Relaxed structures from a DFT study of a Ga dangling bond (backed by two Sb and one O) near the interface of Al2O3 on Ga-terminated GaSb(001)

They can include metastable forms and reference structures, such as a clean host or a free molecule. Learned potentials proposed many of the starting structures, and made any amorphous part.

A reaction's end (Al62Ga48HO104Sb40, net moment 1 μB), relaxed in r2SCAN:
255
Lattice="12.2634 0 0 0 12.2634 0 -0.6517 0.1208 28.6474" pbc="T T T"
Ga 0.928 3.008 0.018
O 9.077 8.472 0.028
Ga 2.508 12.254 -0.003
Ga 2.765 6.546 0.325
Ga 5.934 2.77 0.359
Ga 0.247 8.497 0.36
Ga 7.226 9.109 0.391
Ga 8.482 6.593 0.489
H 7.168 7.517 1.072
Sb 10.748 1.859 1.4
Sb 4.572 7.957 1.666
Sb 4.231 1.361 1.756
Sb 7.435 4.47 1.816
Sb 1.36 10.561 1.758
Sb 7.97 11.115 1.768
Sb 1.636 4.701 1.884
Sb 10.673 7.366 1.921
Ga 11.966 12.224 3.07
Ga 9.183 3.067 3.241
Ga 5.815 6.153 3.213
Ga 6.017 12.158 3.211
Ga 3.003 9.188 3.349
Ga 9.159 9.211 3.271
Ga 3.025 3.028 3.411
Ga -0.068 5.982 3.494
Sb 1.309 1.472 4.733
Sb 7.565 1.506 4.722
Sb 7.524 7.625 4.734
Sb 10.632 10.736 4.835
Sb 4.513 4.603 4.902
Sb 1.484 7.638 4.868
Sb 4.507 10.72 4.871
Sb 10.606 4.505 4.952
Ga 6.1 3.04 6.311
Ga 9.042 6.146 6.345
Ga -0.059 9.211 6.324
Ga 2.919 12.261 6.315
Ga 9.058 12.26 6.325
Ga -0.12 2.962 6.437
Ga 2.96 6.102 6.424
Ga 6.04 9.135 6.37
Sb 4.497 1.545 7.812
Sb 10.653 7.679 7.821
Sb 1.421 4.566 7.928
Sb 7.561 4.563 7.894
Sb 1.426 10.718 7.897
Sb 7.566 10.72 7.885
Sb 10.572 1.468 7.958
Sb 4.489 7.614 7.955
Ga 3.005 3.037 9.409
Ga -0.125 6.15 9.41
Ga 2.902 9.149 9.445
Ga 9.166 9.207 9.368
Ga 6.013 12.287 9.374
Ga 9.071 3.066 9.475
Ga 5.995 6.016 9.454
Ga -0.101 12.229 9.456
Sb 7.655 7.581 10.784
Sb 4.446 10.755 10.846
Sb 1.452 1.54 10.934
Sb 7.492 1.561 11.016
Sb 10.634 4.626 10.958
Sb 10.657 10.699 11.013
Sb 4.489 4.48 11.065
Sb 1.36 7.636 11.059
Ga 6.096 9.171 12.104
Ga -0.023 3.144 12.452
Ga 2.904 6.023 12.536
Ga 9.077 6.133 12.485
Ga 2.978 12.283 12.465
Ga 9.122 12.312 12.45
Ga -0.147 9.194 12.676
Ga 5.963 2.966 12.762
Sb 4.705 7.607 13.646
Sb 7.461 10.691 13.711
Sb 10.682 1.63 13.947
Sb 7.635 4.639 14.13
Sb 1.466 10.829 14.089
Sb 1.424 4.524 14.217
Sb 10.414 7.694 14.199
Sb 4.317 1.393 14.287
Ga 3.42 9.325 15.082
Ga 5.715 11.677 15.399
Ga 0.069 0.361 15.544
Ga 11.836 5.925 15.531
Ga 6.278 6.461 15.548
Ga 8.463 9.07 15.49
Ga 9.478 3.346 15.577
Ga 2.446 2.564 16.041
O 2.371 7.911 16.004
O 4.831 10.114 16.104
O 6.943 8.179 16.248
O 5.973 2.918 16.31
O 10.766 4.589 16.331
O 4.391 5.604 16.277
O -0.355 9.46 16.374
O 6.974 0.083 16.636
O 1.147 1.364 16.668
Al 0.865 8.354 16.831
O 9.028 10.275 16.915
O 8.761 2.337 16.974
Al 3.383 6.816 16.997
Al 7.059 1.809 17.096
Al 5.375 4.332 17.072
O 11.302 12.182 17.089
O 0.314 6.712 17.181
Al 10.783 10.503 17.167
O 6.66 5.544 17.314
Al 5.777 8.987 17.392
O 4.242 8.168 17.82
O 11.257 2.476 17.886
Al 11.479 4.172 17.899
Al 7.844 11.236 17.926
O 6.207 10.518 18.259
Al 0.1 1.006 18.372
O 1.57 8.938 18.374
Al 9.727 1.721 18.477
O 4.465 3.814 18.549
O 0.934 4.287 18.468
O 9.061 6.904 18.5
O 2.715 6.222 18.564
Al 7.44 6.424 18.607
O 8.521 0.358 18.745
O 6.418 1.882 18.752
O 1.11 11.733 18.833
O 4.054 0.472 18.89
Al 0.775 6.079 18.859
O 6.531 7.946 18.888
O 11.116 10.131 18.873
O 11.214 5.447 19.083
Al 3.181 8.713 19.113
Al 4.742 2.113 19.158
Al 0.582 10.147 19.2
O 1.525 1.754 19.413
Al 3.656 5.036 19.538
Al 5.134 11.312 19.469
O 3.564 10.362 19.639
Al 2.459 0.224 19.69
O 8.835 2.705 19.689
O 8.32 10.1 19.666
O 10.994 1.047 19.761
Al 10.163 6.642 19.762
Al 1.144 3.352 19.961
Al 7.606 1.303 20.1
O 7.396 5.41 20.113
Al 9.959 9.899 20.139
Al 7.004 9.015 20.172
O 0.748 6.992 20.336
O 6.109 0.174 20.65
O 2.579 4.185 20.637
O 10.159 8.243 20.595
O 4.736 5.91 20.651
O 4.188 2.212 20.839
O 5.729 10.051 20.782
O 3.267 8.247 20.886
O 0.805 9.73 20.855
Al 8.052 3.885 20.952
O -0.08 3.55 21.195
Al 10.295 1.812 21.255
O 6.889 2.599 21.259
O 2.676 11.791 21.394
O 8.837 0.704 21.452
Al 6.449 6.126 21.534
O 10.36 6.069 21.561
Al 3.394 10.094 21.572
O 7.137 7.889 21.657
Al 1.314 7.985 21.659
O 10.497 10.608 21.727
O 9.555 3.453 21.86
Al 3.819 6.835 21.866
Al 5.513 1.854 21.95
Al 3.043 3.123 22.049
Al 10.927 4.493 21.986
Al 6.174 11.29 22.069
O 1.771 1.856 22.22
Al 10.511 7.69 22.213
Al -0.087 10.192 22.297
O 7.312 4.887 22.473
Al 9.196 11.62 22.465
O 7.768 10.525 22.566
O 11.365 1.581 22.713
O 2.283 6.634 22.687
O -0.224 8.394 22.707
Al 1.99 0.268 22.829
O 2.194 9.335 22.822
O 4.657 10.623 22.869
O 5.168 6.541 22.977
O 6.141 0.628 23.108
Al 0.444 2.85 23.068
Al 7.679 8.808 23.13
O 4.494 2.845 23.157
O 1.964 3.958 23.276
O 0.512 11.572 23.286
O 9.279 8.01 23.459
O 11.609 4.287 23.573
Al 7.814 4.41 24.05
O 9.872 12.127 23.972
O 3.289 0.474 24.076
Al 2.073 5.502 24.097
Al 11.596 0.477 24.166
Al 4.235 11.263 24.436
Al 1.94 9.116 24.533
Al 6.94 1.277 24.574
Al 3.992 2.045 24.633
O 8.065 2.712 24.598
O 9.181 5.333 24.617
Al 5.083 5.886 24.606
O 6.904 9.019 24.682
O 0.514 1.804 24.758
Al 9.489 7.011 24.961
O 6.45 4.901 25.137
O 3.573 5.132 25.055
Al 11.342 4.969 25.182
O 2.979 10.336 25.197
O 7.627 12.094 25.193
O 0.811 5.597 25.311
O 2.32 7.574 25.302
O 0.393 9.124 25.411
O 5.452 1.624 25.53
O 11.08 6.784 25.576
O 5.142 7.223 25.747
Al 9.408 12 25.734
Al 7.003 10.472 25.825
O 5.354 11.303 25.807
O 11.291 11.816 25.818
O 2.997 2.645 25.903
Al 0.52 7.294 26.036
Al 9.18 2.943 26.117
O 10.739 3.688 26.208
O 8.615 7.828 26.177
Al 1.288 2.322 26.273
Al 6.767 7.798 26.301
Al -0.142 10.44 26.503
O 8.75 10.518 26.483
Al 3.588 7.488 26.571
O 9.196 1.26 26.705
Al 3.177 4.363 26.739
Al 5.164 0.484 26.922
Al 6.56 4.642 26.953
Al 3.011 10.491 26.976
O 6.418 9.303 27.163
O 7.888 3.481 27.25
O 1.411 3.848 27.255
Al 9.286 9.08 27.275
O 1.332 10.952 27.312
O 4.928 3.988 27.434
O 6.963 6.312 27.435
O 3.11 6.037 27.495
O 3.479 8.935 27.477
O 11.001 9.452 27.513
O 3.618 12.098 27.535
O 0.844 1.465 27.798
O 0.688 7.464 27.875
O 6.228 1.295 28.107
Ga 8.104 1.662 28.263

A reaction's end (Al62Ga48H3O104Sb40, net moment 1 μB), relaxed in HSE06:
257
Lattice="12.2634 0 0 0 12.2634 0 -0.6517 0.1208 28.6474" pbc="T T T"
Ga 0.952 3.001 0.035
O 9.083 8.47 0.021
Ga 2.762 6.547 0.326
Ga 5.934 2.764 0.357
Ga 0.237 8.502 0.36
Ga 7.251 9.119 0.392
Ga 8.482 6.594 0.495
H 7.171 7.525 1.099
Sb 10.745 1.852 1.403
Sb 4.573 7.952 1.665
Sb 4.231 1.357 1.757
Sb 7.439 4.463 1.811
Sb 1.364 10.558 1.756
Sb 7.972 11.119 1.788
Sb 1.637 4.701 1.893
Sb 10.666 7.371 1.924
Ga 11.959 12.214 3.061
Ga 9.18 3.057 3.24
Ga 5.815 6.146 3.206
Ga 6.006 12.149 3.217
Ga 3.001 9.175 3.346
Ga 9.154 9.207 3.28
Ga 3.027 3.023 3.415
Ga 12.181 5.976 3.492
Sb 1.304 1.464 4.725
Sb 7.562 1.499 4.719
Sb 7.521 7.617 4.732
Sb 10.634 10.732 4.835
Sb 4.518 4.597 4.901
Sb 1.479 7.629 4.863
Sb 4.499 10.71 4.872
Sb 10.6 4.495 4.952
Ga 6.103 3.034 6.311
Ga 9.04 6.141 6.343
Ga -0.057 9.206 6.321
Ga 2.915 12.257 6.309
Ga 9.058 12.258 6.322
Ga -0.118 2.955 6.431
Ga 2.959 6.097 6.419
Ga 6.039 9.128 6.366
Sb 4.498 1.537 7.807
Sb 10.655 7.672 7.816
Sb 1.422 4.56 7.922
Sb 7.563 4.557 7.892
Sb 4.49 7.607 7.95
Sb 1.43 10.712 7.893
Sb 7.566 10.713 7.878
Sb 10.573 1.465 7.954
Ga 3.008 3.033 9.402
Ga 5.998 6.011 9.45
Ga -0.123 6.144 9.404
Ga 2.906 9.143 9.439
Ga 9.167 9.202 9.36
Ga -0.098 12.224 9.447
Ga 6.016 12.281 9.369
Ga 9.072 3.061 9.473
Sb 7.66 7.574 10.78
Sb 4.451 10.747 10.842
Sb 1.453 1.537 10.924
Sb 7.494 1.556 11.012
Sb 10.633 4.625 10.955
Sb 10.658 10.695 11
Sb 4.496 4.472 11.057
Sb 1.365 7.629 11.05
Ga 6.099 9.16 12.101
Ga -0.023 3.139 12.441
Ga 2.981 12.278 12.449
Ga 9.132 12.311 12.441
Ga 2.914 6.016 12.524
Ga 9.08 6.132 12.488
Ga -0.145 9.192 12.655
Ga 5.969 2.962 12.759
Sb 4.726 7.579 13.643
Sb 7.487 10.676 13.697
Sb 10.685 1.629 13.943
Sb 7.641 4.635 14.134
Sb 1.467 10.815 14.061
Sb 1.426 4.523 14.197
Sb 10.425 7.698 14.194
Sb 4.331 1.379 14.269
Ga 3.439 9.312 15.05
Ga 5.752 11.671 15.376
Ga 0.072 0.357 15.538
Ga 11.853 5.931 15.527
Ga 8.478 9.07 15.496
Ga 9.487 3.346 15.583
Ga 6.294 6.454 15.565
Ga 2.452 2.566 16.009
O 2.397 7.933 16.017
O 4.88 10.085 16.055
O 5.975 2.921 16.328
O 10.788 4.588 16.323
O 4.409 5.623 16.299
O 6.962 8.172 16.252
O -0.341 9.466 16.387
O 6.984 0.087 16.63
O 1.139 1.382 16.652
Al 0.886 8.369 16.837
O 9.039 10.284 16.915
H 3.205 11.351 16.869
H 2.569 11.734 16.892
O 8.76 2.345 16.978
Al 3.402 6.839 17.014
Al 7.061 1.81 17.108
Al 5.381 4.335 17.088
O 11.319 12.182 17.091
O 0.343 6.721 17.169
Al 10.794 10.507 17.175
O 6.67 5.542 17.325
Al 5.793 8.993 17.391
O 4.252 8.193 17.842
O 11.25 2.491 17.896
Al 11.495 4.184 17.895
Al 7.847 11.246 17.927
O 6.203 10.533 18.259
Al 0.088 1.023 18.379
O 1.583 8.957 18.383
Al 9.716 1.741 18.49
O 0.945 4.299 18.473
O 9.06 6.879 18.522
O 4.471 3.821 18.566
O 2.729 6.234 18.571
Al 7.438 6.42 18.624
O 8.513 0.371 18.748
O 6.41 1.873 18.759
O 4.051 0.481 18.942
Al 0.788 6.091 18.853
O 6.548 7.954 18.887
O 11.126 10.135 18.88
O 1.094 11.759 18.876
O 11.235 5.467 19.068
Al 3.187 8.726 19.135
Al 4.744 2.12 19.18
Al 0.589 10.16 19.208
O 1.514 1.776 19.416
Al 3.657 5.043 19.549
Al 5.139 11.316 19.497
Al 2.446 0.258 19.723
O 8.812 2.717 19.695
O 8.336 10.103 19.658
O 3.572 10.366 19.682
O 10.979 1.071 19.764
Al 10.18 6.642 19.765
Al 1.144 3.372 19.972
Al 7.602 1.311 20.109
O 7.377 5.409 20.128
Al 9.969 9.901 20.143
Al 7.025 9.018 20.172
O 0.757 6.998 20.331
O 2.581 4.195 20.648
O 10.161 8.243 20.593
O 6.096 0.192 20.676
O 4.728 5.926 20.663
O 5.77 10.065 20.779
O 4.186 2.23 20.854
O 3.254 8.259 20.909
O 0.813 9.733 20.86
Al 8.037 3.886 20.964
O -0.079 3.563 21.204
Al 10.289 1.818 21.264
O 6.883 2.596 21.273
O 2.64 11.806 21.412
O 8.839 0.705 21.455
Al 6.441 6.131 21.545
O 10.371 6.072 21.556
Al 3.338 10.112 21.585
O 7.138 7.891 21.661
Al 1.309 7.985 21.66
O 10.503 10.607 21.733
O 9.553 3.459 21.854
Al 3.813 6.844 21.878
Al 5.509 1.838 21.956
Al 10.924 4.495 21.993
Al 3.042 3.131 22.061
Al 6.173 11.287 22.075
O 1.768 1.869 22.231
Al 10.508 7.694 22.21
Al -0.075 10.189 22.305
O 7.301 4.888 22.482
Al 9.2 11.622 22.467
O 7.773 10.528 22.575
O 11.364 1.592 22.718
O 2.279 6.646 22.698
O -0.23 8.394 22.702
O 2.158 9.351 22.836
Al 1.969 0.284 22.851
O 4.636 10.627 22.852
O 5.161 6.544 22.986
O 6.13 0.62 23.125
Al 0.442 2.863 23.07
Al 7.681 8.81 23.131
O 4.487 2.831 23.168
O 1.961 3.971 23.281
O 0.498 11.58 23.294
O 9.278 8.006 23.456
O 11.605 4.295 23.577
O 9.865 12.142 23.974
O 3.275 0.468 24.089
Al 7.797 4.416 24.06
Al 2.066 5.512 24.106
Al 11.588 0.485 24.169
Al 4.231 11.261 24.429
Al 1.929 9.113 24.546
Al 6.928 1.276 24.586
Al 3.986 2.034 24.639
O 8.043 2.717 24.606
O 9.166 5.337 24.616
Al 5.077 5.895 24.615
O 6.903 9.02 24.68
O 0.513 1.806 24.762
Al 9.483 7.009 24.959
O 6.441 4.91 25.149
O 3.566 5.144 25.061
Al 11.335 4.971 25.185
O 2.982 10.327 25.196
O 7.622 12.099 25.205
O 0.8 5.601 25.316
O 2.308 7.572 25.308
O 0.386 9.122 25.421
O 5.44 1.613 25.541
O 11.072 6.78 25.577
Al 9.403 12.007 25.734
O 5.139 7.229 25.757
Al 7.005 10.469 25.82
O 5.352 11.297 25.798
O 11.283 11.817 25.816
O 2.995 2.651 25.902
Al 0.51 7.293 26.047
Al 9.165 2.95 26.115
O 10.719 3.696 26.202
O 8.612 7.831 26.171
Al 1.29 2.325 26.275
Al 6.766 7.802 26.308
Al -0.147 10.444 26.506
O 8.752 10.519 26.472
Al 3.579 7.484 26.573
O 9.188 1.268 26.705
Al 3.174 4.365 26.739
Al 5.165 0.468 26.924
Al 6.554 4.65 26.964
Al 3.007 10.483 26.973
O 6.425 9.31 27.165
O 7.879 3.485 27.255
O 1.411 3.844 27.257
Al 9.282 9.083 27.267
O 1.331 10.955 27.307
O 4.923 3.992 27.442
O 6.965 6.318 27.442
O 3.103 6.036 27.498
O 3.467 8.929 27.478
O 10.995 9.458 27.514
O 3.622 12.081 27.541
O 0.859 1.47 27.806
O 0.677 7.462 27.884
O 6.229 1.286 28.107
Ga 8.101 1.669 28.261
Ga 1.865 12.369 28.643

A reaction's end (Al62Ga48H3O104Sb40, net moment 1 μB), relaxed in HSE06:
257
Lattice="12.2634 0 0 0 12.2634 0 -0.6517 0.1208 28.6474" pbc="T T T"
Ga 0.942 3.004 0.019
O 9.085 8.483 0.026
Ga 2.762 6.549 0.329
Ga 5.93 2.768 0.354
Ga 0.239 8.503 0.363
Ga 7.254 9.128 0.387
Ga 8.48 6.6 0.499
H 7.159 7.537 1.085
Sb 10.735 1.865 1.406
Sb 4.208 1.377 1.742
Sb 4.556 7.969 1.668
Sb 7.42 4.477 1.811
Sb 1.346 10.569 1.756
Sb 7.949 11.135 1.783
Sb 1.612 4.709 1.879
Sb 10.654 7.387 1.922
Ga 11.935 12.226 3.055
Ga 9.159 3.071 3.236
Ga 5.794 6.163 3.203
Ga 5.973 12.17 3.196
Ga 2.977 9.186 3.346
Ga 9.133 9.223 3.272
Ga 2.999 3.037 3.405
Ga 12.161 5.983 3.483
Sb 1.275 1.482 4.717
Sb 7.52 1.522 4.699
Sb 7.497 7.641 4.723
Sb 10.603 10.752 4.828
Sb 10.572 4.518 4.943
Sb 4.483 4.619 4.89
Sb 1.444 7.645 4.854
Sb 4.467 10.745 4.855
Ga 6.067 3.059 6.298
Ga 9.015 6.166 6.333
Ga -0.092 9.22 6.312
Ga 6.017 9.176 6.336
Ga 2.874 12.275 6.305
Ga 9.01 12.279 6.295
Ga 12.115 2.977 6.418
Ga 2.927 6.121 6.408
Sb 4.461 1.56 7.791
Sb 10.621 7.697 7.816
Sb 10.51 1.498 7.915
Sb 1.388 4.582 7.909
Sb 7.521 4.596 7.873
Sb 4.447 7.68 7.901
Sb 1.374 10.736 7.888
Sb 7.542 10.738 7.875
Ga 5.98 0.045 9.349
Ga 2.967 3.048 9.386
Ga 9.027 3.093 9.448
Ga 5.964 6.109 9.382
Ga -0.154 6.167 9.395
Ga 2.863 9.177 9.43
Ga 9.14 9.229 9.369
Ga -0.195 12.245 9.411
Sb 7.62 7.617 10.784
Sb 4.425 10.771 10.825
Sb 1.366 1.544 10.864
Sb 10.585 4.651 10.932
Sb 7.464 1.578 10.99
Sb 4.456 4.582 10.954
Sb 1.332 7.655 11.045
Sb 10.605 10.727 11.03
Ga 6.05 9.186 12.123
Ga -0.099 3.136 12.401
Ga 2.901 12.279 12.375
Ga 9.043 0.054 12.485
Ga 2.877 6.036 12.514
Ga 9.061 6.173 12.48
Ga 5.998 3.155 12.605
Ga -0.145 9.232 12.667
Sb 4.715 7.554 13.643
Sb 3.99 1.897 13.824
Sb 7.343 10.735 13.766
Sb 10.66 1.61 13.94
Sb 7.658 4.653 14.132
Sb 1.512 10.814 14.1
Sb 1.293 4.57 14.153
Sb 10.393 7.747 14.19
Ga 3.442 9.241 15.107
H 4.502 0.286 15.425
Ga 0.091 0.35 15.512
Ga 8.437 9.095 15.492
Ga 9.482 3.317 15.595
Ga 11.762 5.959 15.563
Ga 6.299 6.423 15.584
Ga 5.675 11.538 15.63
Ga 2.323 2.668 15.821
O 2.415 7.866 16.062
O 4.846 9.914 16.192
O 5.994 2.872 16.332
O 4.48 5.614 16.324
O 6.977 8.123 16.28
O 10.747 4.58 16.356
O -0.303 9.435 16.39
O 1.164 1.415 16.556
O 7.038 12.284 16.688
H 3.189 3.28 16.933
Al 0.901 8.324 16.866
O 9.072 10.252 16.924
O 8.771 2.303 16.986
Al 7.076 1.758 17.106
Al 5.431 4.288 17.109
Al 3.424 6.776 17.059
O 11.367 12.156 17.075
O 0.315 6.695 17.2
Al 10.828 10.482 17.166
O 6.736 5.487 17.329
Al 5.811 8.895 17.463
O 11.263 2.451 17.869
Al 11.483 4.149 17.913
O 4.276 8.084 17.939
Al 7.895 11.191 17.977
O 6.236 10.472 18.281
Al 0.118 1.001 18.362
O 1.608 8.931 18.397
Al 9.741 1.703 18.493
O 0.928 4.253 18.483
O 9.098 6.867 18.533
O 4.594 3.816 18.642
O 2.722 6.138 18.575
Al 7.486 6.374 18.63
O 8.567 0.325 18.781
O 6.452 1.821 18.766
O 1.15 11.732 18.817
O 4.087 0.445 18.917
Al 0.792 6.039 18.871
O 6.591 7.903 18.918
O 11.154 10.129 18.879
O 11.233 5.418 19.106
Al 4.789 2.085 19.188
Al 3.201 8.71 19.163
Al 0.618 10.152 19.2
O 1.534 1.744 19.399
Al 5.172 11.282 19.502
Al 3.695 5.008 19.572
Al 2.482 0.234 19.697
O 8.851 2.684 19.708
O 8.369 10.072 19.661
O 3.599 10.346 19.696
O 11.022 1.054 19.765
Al 10.205 6.624 19.786
Al 1.159 3.332 19.975
Al 7.635 1.277 20.117
O 7.41 5.383 20.141
Al 10.007 9.887 20.149
Al 7.061 8.986 20.19
O 0.767 6.972 20.336
O 2.603 4.154 20.647
O 10.189 8.23 20.605
O 6.122 0.157 20.68
O 4.746 5.916 20.684
O 5.802 10.029 20.792
O 4.197 2.172 20.856
O 3.254 8.244 20.93
O 0.832 9.722 20.854
Al 8.058 3.859 20.973
O -0.06 3.543 21.213
Al 10.311 1.805 21.259
O 6.901 2.568 21.27
O 2.642 11.793 21.401
O 8.865 0.686 21.465
Al 6.463 6.112 21.552
O 10.387 6.062 21.578
Al 3.337 10.104 21.595
O 7.173 7.866 21.678
Al 1.323 7.962 21.661
O 10.531 10.592 21.741
O 9.572 3.445 21.864
Al 3.833 6.835 21.896
Al 5.527 1.812 21.959
Al 10.942 4.481 21.997
Al 3.059 3.102 22.06
Al 6.192 11.26 22.082
O 1.776 1.854 22.222
Al 10.527 7.684 22.225
Al -0.042 10.173 22.311
O 7.308 4.86 22.491
Al 9.226 11.604 22.475
O 7.797 10.51 22.583
O 11.378 1.577 22.72
O 2.295 6.631 22.707
O -0.207 8.378 22.706
Al 1.98 0.272 22.843
O 2.155 9.351 22.843
O 4.642 10.617 22.851
O 5.183 6.543 23
O 6.146 0.599 23.13
Al 0.455 2.847 23.07
Al 7.703 8.794 23.143
O 4.507 2.818 23.163
O 1.982 3.947 23.284
O 0.515 11.569 23.3
O 9.3 7.998 23.473
O 11.623 4.282 23.583
O 9.88 12.129 23.983
O 3.288 0.465 24.08
Al 7.807 4.406 24.07
Al 2.079 5.489 24.104
Al 11.603 0.474 24.172
Al 4.241 11.259 24.428
Al 6.94 1.268 24.588
Al 3.997 2.031 24.637
O 8.056 2.708 24.615
O 9.176 5.326 24.628
Al 5.089 5.89 24.625
Al 1.936 9.114 24.555
O 6.916 9.012 24.686
O 0.528 1.797 24.761
Al 9.498 6.997 24.973
O 3.577 5.137 25.064
O 6.452 4.906 25.157
Al 11.354 4.96 25.191
O 2.991 10.329 25.199
O 7.634 12.096 25.212
O 0.817 5.595 25.316
O 2.317 7.576 25.32
O 0.391 9.119 25.423
O 5.451 1.61 25.538
O 11.087 6.767 25.587
Al 9.415 12.004 25.741
O 5.148 7.224 25.766
Al 7.015 10.468 25.822
O 5.362 11.295 25.798
O 11.296 11.817 25.825
O 3.007 2.644 25.905
Al 0.523 7.288 26.049
Al 9.179 2.946 26.124
O 10.736 3.688 26.213
O 8.624 7.825 26.18
Al 1.301 2.319 26.272
Al 6.776 7.801 26.309
Al -0.139 10.441 26.51
O 8.761 10.515 26.474
Al 3.588 7.485 26.582
O 9.197 1.264 26.714
Al 3.183 4.363 26.741
Al 5.171 0.468 26.923
Al 6.565 4.648 26.97
Al 3.019 10.485 26.976
O 6.432 9.31 27.163
O 7.89 3.483 27.261
O 1.421 3.84 27.253
Al 9.29 9.082 27.271
O 1.34 10.951 27.311
O 4.93 3.994 27.44
O 6.976 6.317 27.445
O 3.108 6.035 27.503
O 3.482 8.932 27.482
O 11.002 9.457 27.515
O 3.628 12.085 27.54
O 0.851 1.47 27.8
O 0.681 7.464 27.886
O 6.228 1.292 28.109
Ga 8.101 1.667 28.264
Ga 1.858 12.37 28.641
